Relaxed structures from a DFT study of interstitial H near the interface of amorphous Al2O3 on amorphous InGaZn4O7

They can include metastable forms and reference structures, such as a clean host or a free molecule. Learned potentials proposed many of the starting structures, and made any amorphous part.

A periodic cell (Al52Ga11HIn11O155Zn44, net moment 1 μB), relaxed in HSE06:
274
Lattice="11 0 0 0 11 0 0 0 25.5228" pbc="T T T"
Al 3.611 1.355 0.032
Zn 3.553 4.4 0.027
Zn 0.539 1.278 0.171
O 5.473 3.846 0.158
O 8.565 7.778 0.174
Al 10.664 4.627 0.322
Zn 2.245 6.994 0.359
Zn 10.523 7.924 0.389
Zn 5.095 8.646 0.359
Ga 6.641 0.503 0.488
In 7.568 5.849 0.639
O 6.985 9.73 0.565
O 3.204 8.848 0.758
Zn 8.614 2.297 1.413
O 2.999 5.627 1.414
O 6.017 7.21 1.421
O 3.955 1.854 1.693
O 10.445 1.556 1.807
O 7.767 3.992 2.045
O 6.867 1.368 2.096
O 10.899 4.471 2.079
O 0.866 7.613 2.075
In 7.748 8.462 2.104
In 5.71 3.199 2.253
Zn 4.465 6.53 2.372
Zn 1.368 5.715 2.559
O 8.681 6.6 2.55
Zn 2.363 8.911 2.602
Zn 10.725 10.907 2.811
O 9.531 9.375 2.944
Ga 3.053 0.96 3.048
O 1.68 10.69 3.03
Zn 0.342 2.802 3.141
O 4.869 4.88 3.303
Zn 10.477 7.695 3.515
In 8.919 4.832 3.635
O 3.789 7.92 3.612
O 6.95 9.582 3.631
O 4.403 0.016 3.841
Zn 6.307 0.647 3.845
O 2.179 2.453 3.791
O 5.543 2.545 4.356
O 1.953 5.468 4.435
Zn 5.276 8.952 4.436
In 3.435 3.866 4.627
Ga 8.632 10.006 4.588
O 10.207 3.415 4.657
O 10.267 0.162 4.789
Zn 5.744 5.723 4.836
O 0.909 8.375 4.848
O 9.95 6.307 5.027
Zn 2.6 7.321 5.069
Zn 0.992 10.312 5.241
O 7.568 5.02 5.278
O 7.662 0.419 5.355
O 6.338 7.372 5.56
Zn 4.259 0.485 5.722
In 0.38 4.836 5.727
O 8.914 8.628 5.776
Zn 9.406 1.528 5.946
Ga 8.113 6.864 5.907
O 4.631 4.64 6.083
O 2.409 0.237 6.203
In 6.441 3.223 6.179
O 5.069 9.744 6.199
In 10.732 7.93 6.582
O 1.793 3.593 6.673
O 3.237 7.73 6.841
Zn 6.62 10.802 6.909
O 5.372 1.461 7.022
Zn 1.513 1.669 7.032
O 8.185 2.465 7.14
Zn 5.322 8.134 7.232
O 0.554 6.163 7.416
O 0.732 9.487 7.444
Zn 2.781 9.595 7.439
O 10.696 1.473 7.599
O 8.726 6.909 7.727
Zn 4.679 5.12 7.971
O 6.25 4.046 8.186
Zn 2.321 6.792 8.233
O 6.757 9.643 8.445
Ga 1.964 3.841 8.527
O 5.595 6.759 8.538
Zn 4.234 1.19 8.58
Zn 9.702 2.864 8.55
Zn 0.041 10.828 8.641
Zn 6.992 2.373 8.801
Zn 7.306 5.632 8.834
O 2.555 2.127 8.894
O 3.834 10.307 8.924
Zn 10.244 5.725 8.957
O 3.111 5.127 9.114
In 8.324 8.517 9.136
O 8.785 4.472 9.346
O 0.392 4.015 9.423
O 9.506 10.126 9.691
O 2.35 7.748 9.85
O 5.685 1.407 9.933
O 8.557 2.045 10.076
Zn 5.7 10.244 10.09
O 1.172 10.965 10.25
O 10.454 7.126 10.273
O 7.539 7.096 10.414
Zn 5.53 7.278 10.401
In 2.849 9.614 10.69
Ga 8.567 0.373 10.818
In 2.143 1.691 10.977
Ga 8.422 3.68 11.11
Ga 1.094 7.264 11.066
Zn 3.473 5.103 11.236
O 4.761 8.845 11.241
Ga 5.403 2.471 11.396
O 6.605 3.892 11.363
Zn 0.405 4.402 11.389
Zn 10.785 9.97 11.397
O 7.182 10.381 11.363
O 3.702 3.179 11.491
Zn 8.985 6.958 11.731
O 3.477 0.316 11.821
O 9.597 4.933 11.848
O 4.947 6.143 11.946
O 1.71 5.771 12.05
O 1.201 8.815 12.043
O 9.795 0.43 12.163
O 0.73 2.658 12.155
O 9.411 8.655 12.65
Zn 6.47 5.299 12.784
O 8.464 2.635 12.892
Zn 4.735 7.853 12.98
Zn 7.75 9.585 13.026
O 5.629 1.632 13.134
Ga 10.192 1.974 13.121
Al 4.115 0.537 13.42
O 8 6.24 13.617
Zn 0.027 8.585 13.695
Zn 9.666 5.285 13.8
O 3.01 7.539 13.879
Al 2.01 6.076 14.032
Ga 7.118 2.419 14.116
Zn 4.313 3.253 14.092
O 6.344 8.328 14.107
Zn 1.566 2.697 14.151
O 2.734 4.436 14.23
O 0.225 6.675 14.231
O 3.187 1.666 14.288
O 6.19 4.065 14.343
O 4.231 9.991 14.338
O 0.193 1.249 14.422
O 10.547 3.741 14.396
O 7.219 10.637 14.613
O 1.244 9.636 14.844
Al 2.86 8.925 14.944
Al 7.57 7.318 14.978
Al 5.794 9.763 15.255
Al 0.371 0.007 15.564
O 7.801 1.885 15.769
O 9.039 7.831 15.849
Al 8.131 0.178 15.986
O 4.351 5.694 16.008
O 1.823 6.011 15.982
O 9.721 10.423 15.971
Al 10.766 3.784 16.113
Al 2.963 4.447 16.143
Al 5.899 4.775 16.061
Al 0.19 6.713 16.053
O 4.595 3.246 16.166
O 6.821 6.372 16.236
O 1.499 3.266 16.261
O 5.336 0.162 16.555
O 10.105 5.425 16.589
O 3.187 8.416 16.586
O 6.361 8.895 16.7
O 7.399 4.156 16.981
Al 9.731 8.963 16.978
O 0.911 0.554 17.061
Al 4.844 1.781 17.113
O 0.333 8.19 17.065
O 9.853 2.88 17.243
Al 3.519 6.497 17.405
Al 1.623 2.011 17.532
Al 7.967 2.537 17.522
Al 8.549 5.369 17.544
O 7.741 0 17.726
Al 6.43 7.455 17.798
Al 1.923 8.65 17.82
O 3.288 1.533 17.938
O 3.069 4.737 17.925
Al 6.085 10.239 17.973
O 6.173 2.334 18.205
O 5.03 6.557 18.435
O 7.788 6.595 18.576
O 2.427 7.203 18.619
O 9.48 9.415 18.68
O 2.205 10.033 18.829
O 1.096 2.951 18.925
O 8.792 1.894 19.081
Al 10.198 3.071 19.095
O 9.173 4.573 19.094
O 5.993 8.817 19.078
Al 8.941 0.132 19.236
Al 3.325 0.331 19.236
O 5.083 0.123 19.31
Al 2.518 4.197 19.479
Al 5.741 3.102 19.712
O 3.948 3.121 20.087
O 6.456 4.691 20.058
O 1.148 5.309 20.054
Al 5.201 5.937 20.078
O 0.722 8.407 20.148
Al 9.991 8.491 20.085
O 10.677 0.261 20.243
Al 8.186 5.602 20.165
Al 2.034 6.971 20.324
Al 1.172 10.146 20.409
O 9.314 6.986 20.499
O 7.746 10.8 20.543
O 3.58 5.586 20.628
Al 5.055 8.645 20.569
Al 6.101 0.348 20.84
O 2.45 0.419 20.774
O 10.528 3.039 20.937
O 3.325 8.342 20.962
O 5.891 2.065 21.132
O 5.864 7.158 21.194
Al 0.578 4.372 21.395
O 9.521 9.199 21.65
Al 10.736 1.431 21.65
O 5.299 9.998 21.652
Al 4.25 2.64 21.828
O 2.199 3.759 22.008
O 8.409 5.47 22.043
O 1.852 6.654 22.125
Al 9.033 7.219 22.231
Al 8.39 10.482 22.214
O 0.949 10.085 22.342
O 9.224 1.102 22.483
Al 3.289 5.344 22.491
Al 2.348 0.324 22.562
Al 2.985 8.076 22.73
O 3.942 1.172 22.775
O 4.692 4.08 22.817
O 1.063 1.625 22.911
O 10.848 4.86 22.935
O 6.84 0.328 22.995
O 7.644 7.884 23.031
O 4.21 6.832 23.15
Al 5.971 7.209 23.089
Al 9.004 4.442 23.332
O 10.449 7.504 23.273
Al 10.601 9.319 23.334
O 7.486 3.357 23.411
Al 5.076 10.58 23.374
O 3.262 9.854 23.465
Al 7.926 1.661 23.551
Al 0.834 6.365 23.631
Al 1.644 3.277 23.717
O 8.949 9.945 23.884
Al 6.016 4.209 24.007
H 10.095 2.941 24.07
O 2.281 5.082 24.066
O 5.761 8.872 24.071
O 6.477 5.877 24.244
O 1.947 7.875 24.204
Al 7.694 8.889 24.544
O 2.919 2.738 24.811
O 0.281 3.144 25.01
O 0.299 9.561 25.048
Al 2.124 9.573 24.977
O 5.043 0.426 25.069
O 9.066 4.791 25.11
O 8.038 1.452 25.275
O 0.362 6.163 25.404
O 2.178 0.313 25.487

A periodic cell (Al52Ga11HIn11O155Zn44, charge -1), relaxed in HSE06:
274
Lattice="11 0 0 0 11 0 0 0 25.5228" pbc="T T T"
Al 3.615 1.363 0.005
Zn 3.511 4.385 0.06
Zn 0.561 1.379 0.156
O 5.455 3.929 0.205
O 8.549 7.742 0.181
Al 10.683 4.624 0.339
Zn 2.261 6.982 0.326
Zn 5.1 8.668 0.349
Ga 6.682 0.513 0.432
Zn 10.518 7.926 0.354
In 7.538 5.823 0.59
O 6.986 9.729 0.561
O 3.207 8.858 0.748
Zn 8.61 2.36 1.339
O 2.972 5.635 1.439
O 6.018 7.211 1.424
O 3.929 1.888 1.669
O 10.429 1.605 1.808
O 6.86 1.392 2.049
O 7.755 4.04 2.039
O 10.832 4.533 2.14
O 0.858 7.645 2.081
In 7.738 8.464 2.1
In 5.708 3.216 2.242
Zn 4.457 6.537 2.361
Zn 1.339 5.755 2.566
O 8.724 6.676 2.646
Zn 2.358 8.918 2.571
Zn 10.684 10.945 2.757
O 9.513 9.417 2.928
Ga 3.044 0.986 3.019
O 1.664 10.706 3.029
Zn 0.324 2.829 3.136
O 4.855 4.893 3.306
Zn 10.436 7.706 3.486
In 8.941 4.847 3.62
O 3.783 7.934 3.606
O 6.94 9.601 3.622
O 4.384 0.04 3.826
Zn 6.304 0.656 3.801
O 2.166 2.464 3.791
O 5.556 2.551 4.334
O 1.938 5.481 4.446
Zn 5.281 8.949 4.42
In 3.423 3.884 4.614
Ga 8.635 10.027 4.577
O 10.2 3.407 4.685
O 10.273 0.182 4.771
Zn 5.754 5.721 4.825
O 0.901 8.398 4.841
O 9.953 6.314 5.08
Zn 2.589 7.335 5.057
Zn 1.039 10.351 5.079
O 7.662 0.441 5.333
O 7.572 5.015 5.263
O 6.343 7.37 5.551
Zn 4.239 0.469 5.712
In 0.374 4.837 5.743
O 8.91 8.65 5.775
Zn 9.414 1.56 5.914
Ga 8.125 6.867 5.889
O 4.629 4.638 6.074
O 2.38 0.204 6.198
In 6.441 3.221 6.159
O 5.079 9.744 6.182
In 10.74 7.949 6.566
O 1.786 3.579 6.672
O 3.231 7.726 6.836
Zn 6.623 10.812 6.884
O 5.353 1.462 7.003
Zn 1.499 1.653 7.02
O 8.179 2.459 7.136
Zn 5.3 8.128 7.207
O 0.554 6.167 7.428
Zn 2.735 9.582 7.448
O 10.688 1.46 7.6
O 0.737 9.399 7.577
O 8.704 6.91 7.725
Zn 4.676 5.122 7.959
O 6.25 4.051 8.173
Zn 2.307 6.799 8.237
O 6.761 9.681 8.443
Zn 9.693 2.858 8.543
Ga 1.963 3.83 8.523
O 5.59 6.767 8.527
Zn 4.227 1.178 8.565
Zn 0.029 10.822 8.646
Zn 6.982 2.373 8.788
Zn 7.308 5.639 8.81
O 2.549 2.114 8.888
O 3.825 10.297 8.914
Zn 10.245 5.727 8.95
O 3.11 5.117 9.105
In 8.312 8.523 9.108
O 8.783 4.473 9.338
O 0.39 4.003 9.421
O 9.491 10.123 9.702
O 5.674 1.41 9.922
O 2.393 7.711 9.882
O 8.547 2.044 10.07
Zn 5.7 10.248 10.086
O 10.465 7.107 10.285
O 1.169 10.962 10.257
O 7.538 7.108 10.404
Zn 5.526 7.28 10.392
In 2.846 9.608 10.684
Ga 8.558 0.376 10.822
In 2.141 1.686 10.974
Ga 8.415 3.677 11.1
Ga 1.103 7.253 11.072
Zn 3.472 5.101 11.222
O 4.766 8.848 11.239
Ga 5.397 2.466 11.392
O 6.598 3.887 11.358
Zn 0.399 4.395 11.382
Zn 10.776 9.965 11.393
O 7.161 10.41 11.382
O 3.697 3.175 11.48
Zn 8.983 6.959 11.72
O 3.478 0.309 11.819
O 9.591 4.922 11.843
O 4.947 6.141 11.938
O 1.196 8.811 12.037
O 1.709 5.755 12.052
O 9.795 0.433 12.158
O 0.73 2.654 12.157
O 9.402 8.658 12.645
Zn 6.464 5.292 12.783
O 8.455 2.627 12.885
Zn 4.736 7.849 12.976
Zn 7.739 9.582 13.024
O 5.623 1.629 13.132
Ga 10.186 1.975 13.123
Al 4.117 0.523 13.418
O 7.996 6.236 13.608
Zn 0.02 8.579 13.687
Zn 9.658 5.272 13.793
O 3.006 7.527 13.87
Al 2.001 6.061 14.023
Ga 7.117 2.411 14.117
Zn 1.567 2.678 14.149
Zn 4.314 3.239 14.1
O 6.345 8.323 14.105
O 2.734 4.421 14.219
O 0.21 6.666 14.207
O 3.187 1.648 14.288
O 6.19 4.059 14.342
O 4.233 9.978 14.341
O 0.189 1.232 14.415
O 10.53 3.724 14.394
O 7.216 10.635 14.612
O 1.244 9.621 14.834
Al 2.859 8.908 14.941
Al 7.571 7.309 14.977
Al 5.798 9.756 15.265
Al 0.367 10.989 15.557
O 7.801 1.877 15.766
O 9.06 7.803 15.837
Al 8.133 0.169 15.986
O 4.341 5.682 15.996
O 1.797 5.993 15.951
Al 0.166 6.708 16.033
O 9.717 10.401 15.966
Al 10.764 3.766 16.112
Al 2.948 4.446 16.131
Al 5.896 4.768 16.062
O 1.498 3.247 16.244
O 4.597 3.234 16.165
O 6.806 6.367 16.223
O 5.339 0.146 16.562
O 10.105 5.406 16.587
O 3.186 8.394 16.581
O 6.401 8.892 16.699
O 0.918 0.538 17.047
O 7.402 4.147 16.978
Al 9.727 8.943 16.982
Al 4.848 1.769 17.116
O 0.334 8.178 17.054
O 9.851 2.86 17.241
Al 3.532 6.486 17.407
Al 1.631 1.993 17.521
Al 7.966 2.52 17.53
Al 8.562 5.341 17.558
O 7.749 0.004 17.724
Al 6.441 7.441 17.796
Al 1.92 8.632 17.822
O 3.292 1.515 17.933
O 3.053 4.736 17.906
Al 6.098 10.236 17.992
O 6.171 2.332 18.203
O 5.045 6.525 18.419
O 7.803 6.579 18.567
O 2.431 7.185 18.614
O 9.462 9.381 18.681
O 2.215 10.018 18.819
O 1.102 2.948 18.897
O 8.791 1.881 19.088
Al 10.21 3.045 19.1
O 9.18 4.548 19.098
O 5.969 8.795 19.06
Al 3.332 0.316 19.24
O 5.089 0.115 19.323
Al 8.949 0.115 19.254
Al 2.506 4.195 19.463
Al 5.73 3.103 19.71
O 3.937 3.141 20.066
O 6.462 4.689 20.056
O 1.147 5.288 20.069
Al 5.204 5.936 20.078
O 0.712 8.387 20.121
Al 9.974 8.462 20.098
O 10.691 0.248 20.2
Al 8.194 5.558 20.186
Al 2.038 6.959 20.324
Al 1.167 10.131 20.395
O 9.289 6.959 20.523
O 7.717 10.749 20.513
O 3.574 5.608 20.615
Al 5.048 8.652 20.565
O 2.433 0.422 20.76
Al 6.109 0.365 20.884
O 10.563 3.01 20.92
O 3.313 8.361 20.947
O 5.866 2.082 21.122
O 5.864 7.163 21.182
Al 0.599 4.338 21.419
O 9.529 9.189 21.645
Al 10.743 1.403 21.65
O 5.302 9.988 21.658
Al 4.209 2.675 21.829
O 2.233 3.746 22.022
O 8.472 5.377 22.063
O 1.853 6.669 22.121
Al 8.353 10.434 22.205
Al 9.04 7.123 22.267
O 0.952 10.075 22.321
O 9.225 0.977 22.383
Al 3.293 5.37 22.491
Al 2.344 0.337 22.552
O 3.953 1.163 22.734
Al 2.969 8.105 22.719
O 4.674 4.13 22.784
O 1.056 1.625 22.931
O 6.852 0.361 22.959
O 10.936 4.821 22.981
O 7.653 7.838 23.026
O 4.203 6.874 23.129
Al 5.96 7.221 23.079
O 10.454 7.486 23.276
Al 10.583 9.312 23.307
O 7.329 3.348 23.437
Al 9.001 4.281 23.362
Al 5.087 10.613 23.362
Al 8.056 1.738 23.505
H 9.592 2.792 23.538
O 3.256 9.874 23.467
Al 0.843 6.351 23.634
Al 1.629 3.323 23.756
O 8.928 9.906 23.881
Al 5.946 4.228 24.016
O 2.324 5.13 24.079
O 5.781 8.88 24.061
O 6.43 5.897 24.244
O 1.945 7.89 24.199
Al 7.687 8.858 24.54
O 3.03 2.744 24.704
O 0.287 9.56 25.026
Al 2.11 9.591 24.97
O 5.052 0.429 25.063
O 9.071 4.741 25.135
O 8.095 1.429 25.241
O 0.505 3.235 25.19
O 0.363 6.176 25.419
O 2.171 0.332 25.503
